Relaxed crystal structures

InGaF4 (Pnma), relaxed in r2SCAN:
{"group": "Pbnm", "cell": {"a": 7.5, "b": 13.029, "c": 7.369}, "sites": [["In", "4c", 0.0917, 0.5108, 0.25], ["In", "4c", 0.5773, 0.4964, 0.25], ["Ga", "8d", 0.2443, 0.252, -0.0002], ["F", "8d", 0.4941, 0.2407, 0.0503], ["F", "4c", 0.2, 0.2841, 0.25], ["F", "4c", 0.7885, 0.2807, 0.25], ["F", "8d", 0.2632, 0.3911, 0.9547], ["F", "8d", 0.7237, 0.3875, 0.9508]]}

KGaF4 (Pnma), relaxed in r2SCAN:
{"group": "Pbnm", "cell": {"a": 7.631, "b": 12.187, "c": 7.47}, "sites": [["K", "4c", 0.1259, 0.5288, 0.25], ["K", "4c", 0.6243, 0.5132, 0.25], ["Ga", "8d", 0.125, 0.252, 0.0009], ["F", "8d", 0.375, 0.2448, 0.045], ["F", "4c", 0.0845, 0.2868, 0.25], ["F", "4c", 0.665, 0.2812, 0.25], ["F", "8d", 0.136, 0.3996, 0.9567], ["F", "8d", 0.6135, 0.3953, 0.9537]]}

In8Ga7MoF32 (Pm), relaxed in r2SCAN:
{"group": "Pm", "cell": {"a": 7.52, "b": 7.681, "c": 13.317, "beta": 89.97}, "sites": [["Mo", "1a", 0.0082, 0, 0.0026], ["Ga", "1a", 0.509, 0, -0.0014], ["Ga", "1b", -0.0057, 0.5, -0.0007], ["Ga", "1b", 0.4947, 0.5, 0.0018], ["Ga", "2c", 0, 0.2504, 0.5], ["Ga", "2c", 0.5, 0.2505, 0.5002], ["In", "1a", 0.2458, 0, 0.2776], ["In", "1b", 0.2573, 0.5, 0.2735], ["In", "1a", 0.7555, 0, 0.7186], ["In", "1b", 0.7634, 0.5, 0.7296], ["In", "2c", 0.2606, 0.2518, 0.7722], ["In", "2c", 0.75, 0.252, 0.2289], ["F", "2c", 0.0023, 0.2605, 0.0005], ["F", "2c", 0.5014, 0.25, 0.0001], ["F", "1a", 0.2703, 0, 0.046], ["F", "1a", 0.749, 0, 0.9532], ["F", "1b", 0.2447, 0.5, 0.0334], ["F", "1b", 0.7433, 0.5, 0.9674], ["F", "1a", 0.5896, 0, 0.1297], ["F", "1a", 0.9609, 0, 0.1553], ["F", "1a", 0.4422, 0, 0.8644], ["F", "1a", 0.0726, 0, 0.8546], ["F", "1b", 0.5405, 0.5, 0.1386], ["F", "1b", 0.9341, 0.5, 0.1344], ["F", "1b", 0.4363, 0.5, 0.8672], ["F", "1b", 0.0401, 0.5, 0.8615], ["F", "1b", 0.0186, 0.5, 0.471], ["F", "1a", 0.9798, 0, 0.53], ["F", "1b", 0.5077, 0.5, 0.5306], ["F", "1a", 0.492, 0, 0.4699], ["F", "2c", 0.2495, 0.244, 0.5326], ["F", "2c", 0.7503, 0.2554, 0.4674], ["F", "2c", 0.5526, 0.2032, 0.6324], ["F", "2c", 0.9493, 0.2958, 0.633], ["F", "2c", 0.4473, 0.298, 0.3679], ["F", "2c", 0.0503, 0.2019, 0.3674]]}

In8Ga7MoF32 (P-1), relaxed in r2SCAN:
{"group": "P-1", "cell": {"a": 10.508, "b": 10.47, "c": 7.626, "alpha": 111.57, "beta": 111.73, "gamma": 89.47}, "sites": [["Mo", "1a", 0, 0, 0], ["Ga", "2i", 0.2537, 0.2528, 0.0007], ["Ga", "1e", 0.5, 0.5, 0], ["Ga", "2i", 0.2538, 0.7471, 0.0017], ["Ga", "1d", 0.5, 0, 0], ["Ga", "1c", 0, 0.5, 0], ["In", "2i", 0.1133, 0.8729, 0.5333], ["In", "2i", 0.37, 0.1122, 0.5311], ["In", "2i", 0.6142, 0.3793, 0.5376], ["In", "2i", 0.8628, 0.6094, 0.5174], ["F", "2i", 0.0794, 0.1361, 0.2992], ["F", "2i", 0.5751, 0.6255, 0.2699], ["F", "2i", 0.2678, 0.3146, 0.2679], ["F", "2i", 0.7642, 0.8104, 0.2679], ["F", "2i", 0.3352, 0.7566, 0.2675], ["F", "2i", 0.8281, 0.2596, 0.2621], ["F", "2i", 0.6299, 0.0633, 0.267], ["F", "2i", 0.1282, 0.5662, 0.2684], ["F", "2i", 0.142, 0.0794, 0.9238], ["F", "2i", 0.367, 0.4227, 0.0701], ["F", "2i", 0.389, 0.9022, 0.0776], ["F", "2i", 0.8849, 0.4047, 0.0745], ["F", "2i", 0.1368, 0.8732, 0.0911], ["F", "2i", 0.4145, 0.1641, 0.0741], ["F", "2i", 0.6261, 0.3788, 0.0786], ["F", "2i", 0.9105, 0.6621, 0.0694]]}

In8Ga6AlMoF32 (C2/m), relaxed in r2SCAN:
{"group": "C2/m", "cell": {"a": 26.833, "b": 7.604, "c": 7.449, "beta": 90.01}, "sites": [["Mo", "2a", 0, 0, 0], ["Al", "2b", 0, 0.5, 0], ["Ga", "2c", 0, 0, 0.5], ["Ga", "2d", 0, 0.5, 0.5], ["Ga", "4e", 0.25, 0.25, 0], ["Ga", "4f", 0.25, 0.25, 0.5], ["In", "4i", 0.1402, 0, 0.2558], ["In", "4i", 0.1359, 0.5, 0.2579], ["In", "8j", 0.1132, 0.2542, 0.7565], ["F", "4g", 0, 0.2657, 0], ["F", "4h", 0, 0.2509, 0.5], ["F", "4i", 0.0247, 0, 0.261], ["F", "4i", 0.0144, 0.5, 0.2441], ["F", "4i", 0.0646, 0, 0.5866], ["F", "4i", 0.0754, 0, 0.9545], ["F", "4i", 0.0682, 0.5, 0.5431], ["F", "4i", 0.0645, 0.5, 0.9461], ["F", "4i", 0.2666, 0, 0.9999], ["F", "4i", 0.2347, 0, 0.4686], ["F", "8j", 0.2672, 0.2659, 0.2501], ["F", "8j", 0.1844, 0.301, 0.4481], ["F", "8j", 0.1846, 0.2, 0.0575]]}

In8Ga6AlMoF32 (P2/m), relaxed in r2SCAN:
{"group": "P2/m", "cell": {"a": 7.521, "b": 7.691, "c": 13.185, "beta": 89.94}, "sites": [["Mo", "1a", 0, 0, 0], ["Al", "1b", 0, 0.5, 0], ["Ga", "1d", 0.5, 0, 0], ["Ga", "1e", 0.5, 0.5, 0], ["Ga", "2k", 0, 0.25, 0.5], ["Ga", "2l", 0.5, 0.2506, 0.5], ["In", "2m", 0.2497, 0, 0.2781], ["In", "2n", 0.2488, 0.5, 0.27], ["In", "4o", 0.7502, 0.255, 0.229], ["F", "2i", 0, 0.2654, 0], ["F", "2j", 0.5, 0.2505, 0], ["F", "2m", 0.2604, 0, 0.0468], ["F", "2n", 0.2438, 0.5, 0.0241], ["F", "2m", 0.5732, 0, 0.1338], ["F", "2m", 0.9463, 0, 0.152], ["F", "2n", 0.5383, 0.5, 0.1379], ["F", "2n", 0.9594, 0.5, 0.1327], ["F", "1c", 0, 0, 0.5], ["F", "1f", 0, 0.5, 0.5], ["F", "1g", 0.5, 0, 0.5], ["F", "1h", 0.5, 0.5, 0.5], ["F", "4o", 0.2497, 0.2497, 0.5326], ["F", "4o", 0.4492, 0.251, 0.3631], ["F", "4o", 0.0512, 0.2476, 0.3628]]}

In8Ga6AlMoF32 (P2/m), relaxed in r2SCANh:
{"group": "P2/m", "cell": {"a": 7.497, "b": 7.671, "c": 13.267, "beta": 89.95}, "sites": [["Mo", "1a", 0, 0, 0], ["Al", "1b", 0, 0.5, 0], ["Ga", "1d", 0.5, 0, 0], ["Ga", "1e", 0.5, 0.5, 0], ["Ga", "2k", 0, 0.25, 0.5], ["Ga", "2l", 0.5, 0.2505, 0.5], ["In", "2m", 0.2495, 0, 0.2797], ["In", "2n", 0.2494, 0.5, 0.2721], ["In", "4o", 0.7502, 0.2548, 0.2271], ["F", "2i", 0, 0.2656, 0], ["F", "2j", 0.5, 0.2505, 0], ["F", "2m", 0.2607, 0, 0.0462], ["F", "2n", 0.2439, 0.5, 0.0239], ["F", "2m", 0.5741, 0, 0.1324], ["F", "2m", 0.9453, 0, 0.1506], ["F", "2n", 0.5392, 0.5, 0.1366], ["F", "2n", 0.9587, 0.5, 0.1315], ["F", "1c", 0, 0, 0.5], ["F", "1f", 0, 0.5, 0.5], ["F", "1g", 0.5, 0, 0.5], ["F", "1h", 0.5, 0.5, 0.5], ["F", "4o", 0.2497, 0.2498, 0.5321], ["F", "4o", 0.4484, 0.251, 0.3644], ["F", "4o", 0.0518, 0.2475, 0.3641]]}

In8Ga6MoSiF32 (C2/m), relaxed in r2SCAN:
{"group": "C2/m", "cell": {"a": 26.531, "b": 7.636, "c": 7.578, "beta": 88.53}, "sites": [["Mo", "2a", 0, 0, 0], ["Ga", "2b", 0, 0.5, 0], ["Si", "2c", 0, 0, 0.5], ["Ga", "2d", 0, 0.5, 0.5], ["Ga", "4e", 0.25, 0.25, 0], ["Ga", "4f", 0.25, 0.25, 0.5], ["In", "4i", 0.1383, 0, 0.257], ["In", "4i", 0.1356, 0.5, 0.2824], ["In", "8j", 0.1163, 0.2469, 0.7809], ["F", "4g", 0, 0.2638, 0], ["F", "4h", 0, 0.2324, 0.5], ["F", "4i", 0.039, 0, 0.3257], ["F", "4i", 0.0147, 0.5, 0.2527], ["F", "4i", 0.0494, 0, 0.6333], ["F", "4i", 0.0808, 0, 0.9911], ["F", "4i", 0.0676, 0.5, 0.5394], ["F", "4i", 0.069, 0.5, 0.943], ["F", "4i", 0.2631, 0, 0.9725], ["F", "4i", 0.2335, 0, 0.5085], ["F", "8j", 0.2629, 0.2317, 0.2483], ["F", "8j", 0.1834, 0.3021, 0.4623], ["F", "8j", 0.1821, 0.2065, 0.0413]]}

In8Ga6AlMoF32 (P1), relaxed in r2SCAN:
{"group": "P1", "cell": {"a": 7.404, "b": 7.361, "c": 12.958, "alpha": 90.47, "beta": 90.72, "gamma": 88.93}, "sites": [["Mo", "1a", 0.0015, 0.2522, 0.749], ["Al", "1a", 1.0002, 0.7523, 0.7498], ["Ga", "1a", 0.9991, 0.7517, 0.2491], ["Ga", "1a", 0.0005, 0.2506, 0.2512], ["Ga", "1a", 0.5006, 0.7518, 0.749], ["Ga", "1a", 0.5014, 0.2515, 0.7501], ["Ga", "1a", 0.5003, 0.2505, 0.249], ["Ga", "1a", 0.4989, 0.751, 0.2504], ["In", "1a", 0.1481, -0.0287, 0.4998], ["In", "1a", 0.8693, 0.4704, 0.0055], ["In", "1a", 0.6859, 0.9792, 0.4973], ["In", "1a", 0.3182, 0.5134, 1.0022], ["In", "1a", 0.3835, 0.4836, 0.4967], ["In", "1a", 0.6335, -0.0268, 0.0018], ["In", "1a", 0.8255, 0.522, 0.498], ["In", "1a", 0.176, 0.9676, 0.9992], ["F", "1a", 0.0383, 0.6945, 0.3875], ["F", "1a", 1.0366, 0.207, 0.1123], ["F", "1a", 0.9702, 0.3096, 0.5974], ["F", "1a", -0.0349, 0.8134, 0.8811], ["F", "1a", 0.032, 0.1971, 0.9023], ["F", "1a", 1.0368, 0.6947, 0.6171], ["F", "1a", 0.9608, 0.8105, 0.1119], ["F", "1a", -0.039, 0.3005, 0.3881], ["F", "1a", 0.0517, -0.0004, 0.2847], ["F", "1a", 0.9483, 0.5029, 0.2153], ["F", "1a", 0.9536, 0.9856, 0.7098], ["F", "1a", 0.0482, 0.5192, 0.7884], ["F", "1a", 0.2496, 0.703, 0.2218], ["F", "1a", 0.751, 0.2001, 0.2285], ["F", "1a", 0.7397, 0.3124, 0.7887], ["F", "1a", 0.2436, 0.8007, 0.767], ["F", "1a", 0.2634, 0.1914, 0.7101], ["F", "1a", 0.7579, 0.7038, 0.7316], ["F", "1a", 0.749, 0.7992, 0.2779], ["F", "1a", 0.2498, 0.302, 0.2713], ["F", "1a", 0.5246, 0.6957, 0.8878], ["F", "1a", 0.5677, 0.2114, 0.6141], ["F", "1a", 0.4777, 0.309, 0.1108], ["F", "1a", 0.4508, 0.8019, 0.3875], ["F", "1a", 0.5235, 0.1955, 0.3884], ["F", "1a", 0.5475, 0.7011, 0.1127], ["F", "1a", 0.4762, 0.8105, 0.6112], ["F", "1a", 0.4333, 0.2946, 0.8847], ["F", "1a", 0.4552, 0.0014, 0.2139], ["F", "1a", 0.544, 0.5006, 0.2859], ["F", "1a", 0.5523, 1.0002, 0.7845], ["F", "1a", 0.4506, 0.5035, 0.7143]]}

In8Ga6AlMoF32 (P-1), relaxed in r2SCAN:
{"group": "P-1", "cell": {"a": 7.421, "b": 7.613, "c": 13.582, "alpha": 105.82, "beta": 89.85, "gamma": 89.94}, "sites": [["Mo", "1a", 0, 0, 0], ["Al", "1c", 0, 0.5, 0], ["Ga", "1d", 0.5, 0, 0], ["Ga", "1e", 0.5, 0.5, 0], ["Ga", "2i", -0.0004, 0.251, 0.5013], ["Ga", "2i", 0.4996, 0.2503, 0.5011], ["In", "2i", 0.2474, -0.0385, 0.2593], ["In", "2i", 0.2558, 0.4597, 0.2501], ["In", "2i", 0.7443, 0.2952, 0.2541], ["In", "2i", 0.7624, 0.7718, 0.2412], ["F", "2i", 0.045, 0.2588, 0.9847], ["F", "2i", 0.46, 0.2534, 0.0053], ["F", "2i", 0.261, -0.0201, 0.045], ["F", "2i", 0.2431, 0.5474, 0.025], ["F", "2i", 0.57, 1.0666, 0.136], ["F", "2i", 0.9548, 0.0954, 0.1531], ["F", "2i", 0.5394, 0.5692, 0.1394], ["F", "2i", 0.9607, 0.5368, 0.1336], ["F", "1b", 0, 0, 0.5], ["F", "1g", 0, 0.5, 0.5], ["F", "1f", 0.5, 0, 0.5], ["F", "1h", 0.5, 0.5, 0.5], ["F", "2i", 0.2495, 0.266, 0.5366], ["F", "2i", 0.2501, 0.7663, 0.5348], ["F", "2i", 0.4485, 0.1828, 0.3619], ["F", "2i", 0.4482, 0.6847, 0.3605], ["F", "2i", 0.0526, 0.1856, 0.3626], ["F", "2i", 0.0539, 0.6814, 0.3599]]}
